Relaxed structures from a DFT study of a vacancy of Hf next to interstitial H in HfSiO4 (I41/amd)

They can include metastable forms and reference structures, such as a clean host or a free molecule. Learned potentials proposed many of the starting structures, and made any amorphous part.

A periodic cell (HHf29O120Si30, charge -3), relaxed in r2SCAN:
180
Lattice="9.8719 3.2906 8.956 3.2906 -9.8719 -8.956 -3.2906 9.8719 -8.956" pbc="T T T"
O 0.001 1.237 -16.029
Si -0.006 0.039 -14.942
O 1.197 -3.28 -14.513
O 1.208 0.02 -13.863
Hf 3.289 -0.015 -13.43
Si -0.01 3.284 -13.439
O 3.267 -2.075 -13.053
O 3.301 2.077 -13.009
O -0.016 4.497 -12.353
O 0.005 2.077 -12.343
Si 3.276 -3.288 -11.926
Hf 0.008 0.004 -11.95
Si 3.288 3.296 -11.939
O 2.075 0.004 -11.548
O 4.498 -0.009 -11.545
O -2.078 6.585 -11.499
O 1.945 -3.292 -11.063
O 2.065 3.324 -10.876
O 4.511 3.329 -10.876
Hf -0.01 3.291 -10.456
Hf 6.578 3.289 -10.452
Si 3.281 -6.573 -10.434
Si 3.285 0.002 -10.441
O 6.601 -1.192 -10.051
O -0.003 1.212 -10.031
O 6.568 1.225 -10.028
O -0.007 5.367 -10.025
O 3.296 -7.87 -9.451
O 3.295 1.303 -9.465
O 3.291 5.37 -9.362
O 3.248 -5.44 -9.324
O 3.262 -1.128 -9.33
Si 6.578 0.001 -8.96
Hf 3.286 3.277 -8.95
Si 0 6.584 -8.952
Hf 3.293 -9.854 -8.948
O 1.187 -3.321 -8.55
O 5.456 -3.292 -8.575
H 2.138 -3.515 -8.471
O 1.207 3.293 -8.542
O 5.368 3.299 -8.541
O 7.792 3.291 -8.539
O 5.384 -6.594 -7.866
O 1.188 0.027 -7.863
O 5.384 0.018 -7.868
O 7.801 -0.004 -7.894
O -1.216 6.591 -7.879
O 1.218 6.582 -7.881
Hf 3.287 -6.471 -7.522
Si 6.588 -3.293 -7.47
Hf 3.288 -0.114 -7.53
Si -0.008 3.292 -7.468
Si 6.579 3.287 -7.464
Hf 3.29 6.568 -7.451
O 3.286 2.055 -7.079
O 9.866 2.089 -7.035
O 3.29 4.493 -7.032
O 3.206 -4.593 -6.854
O 3.244 -1.963 -6.821
O 6.581 -4.505 -6.367
O 6.579 -2.082 -6.364
O -0.025 2.083 -6.386
O 6.598 2.075 -6.388
O -0.002 4.511 -6.402
O 6.558 4.498 -6.384
O 0.005 8.657 -6.4
Hf 6.562 -6.575 -5.965
Si 3.281 -3.288 -5.96
Hf 0.017 0.014 -5.964
Hf 6.558 -0.01 -5.975
Si 3.289 3.247 -5.985
Hf 6.585 6.567 -5.961
Hf -0.002 6.584 -5.948
O 8.643 0 -5.582
O 2.082 6.583 -5.552
O 4.504 6.578 -5.575
O 4.516 -6.609 -5.523
O 2.044 0.068 -5.508
O 4.528 0.051 -5.515
O 8.618 6.519 -5.508
O 4.502 -3.305 -4.857
O 8.658 -3.308 -4.905
O 4.507 3.243 -4.908
O 2.073 3.264 -4.907
O 8.65 3.331 -4.905
O 2.08 9.873 -4.907
O 2.071 -3.291 -4.832
Hf 6.568 -3.293 -4.486
Si 3.288 0.015 -4.483
Si 9.844 0.006 -4.494
Hf 0 3.312 -4.467
Hf 6.575 3.286 -4.478
Si 3.302 6.577 -4.47
O 6.583 -5.365 -4.06
O 6.608 1.216 -4.053
O -0.021 5.372 -4.099
O 6.589 -1.217 -4.049
O -0.025 1.219 -4.048
O 6.533 5.358 -4.047
O 6.552 7.791 -4.043
O 3.349 5.329 -3.45
O 9.88 -5.368 -3.408
O 3.297 -1.207 -3.403
O 9.794 -1.224 -3.44
O 3.29 1.215 -3.38
O 9.793 1.235 -3.442
O 3.353 7.823 -3.448
Hf 3.292 -3.29 -2.993
Hf 9.877 -3.287 -2.994
Si 6.593 0 -2.98
Hf 3.281 3.303 -2.987
Si 6.534 6.575 -2.966
Hf 3.282 9.85 -2.988
O 5.367 -3.293 -2.553
O 7.797 -3.302 -2.566
O 11.944 -3.287 -2.584
O 1.206 3.304 -2.58
O 5.369 3.266 -2.571
O 7.797 3.3 -2.569
O 5.368 9.891 -2.563
O 1.328 6.58 -2.145
O 1.217 -0.029 -1.919
O 5.372 0.002 -1.91
O 7.797 -0.001 -1.896
O 5.342 6.579 -1.874
O 7.782 6.573 -1.923
Si 6.586 -3.294 -1.488
Hf 3.29 0.002 -1.502
Hf 9.928 0 -1.542
Si 6.582 3.286 -1.495
Si 6.574 9.879 -1.479
Hf 3.156 6.578 -1.42
O 9.876 -4.506 -1.08
O 3.297 -2.074 -1.072
O 9.863 -2.079 -1.088
O 3.285 2.063 -1.062
O 9.871 2.075 -1.084
O 3.316 4.48 -1.091
O 6.586 -2.074 -0.418
O 6.584 2.07 -0.421
O 6.585 4.495 -0.415
O 6.585 8.662 -0.41
O 6.576 11.09 -0.404
Si 9.868 -3.289 -0.005
Hf 6.6 -0.003 -0.004
Si 3.292 3.289 0.002
Si 9.868 3.284 -0.002
Hf 6.566 6.581 -0.007
O 2.087 -0.007 0.414
O 4.519 0.001 0.416
O 8.678 0.01 0.434
O 8.656 6.579 0.406
O 4.6 6.58 0.517
O 8.645 -3.285 1.062
O 11.057 -3.314 1.093
O 4.515 3.292 1.073
O 8.646 3.275 1.067
Si 3.301 0.004 1.489
Si 9.86 -0.008 1.527
Hf 6.581 3.294 1.495
Hf 6.576 9.879 1.496
O 6.594 -1.214 1.908
O 6.586 1.214 1.905
O 6.624 5.357 1.922
O 6.616 7.805 1.923
O 9.877 -1.222 2.589
O 3.303 1.214 2.567
O 9.896 1.215 2.578
Si 6.59 0.001 2.984
Si 6.588 6.581 2.983
O 5.367 3.29 3.401
O 7.798 3.277 3.403
O 7.809 0.023 4.051
O 7.794 6.587 4.066
Hf 9.889 -0.002 4.505
Si 6.581 3.285 4.476
O 9.867 2.077 4.896
O 6.571 2.072 5.552
Si 9.866 3.289 5.973
O 8.647 3.261 7.041
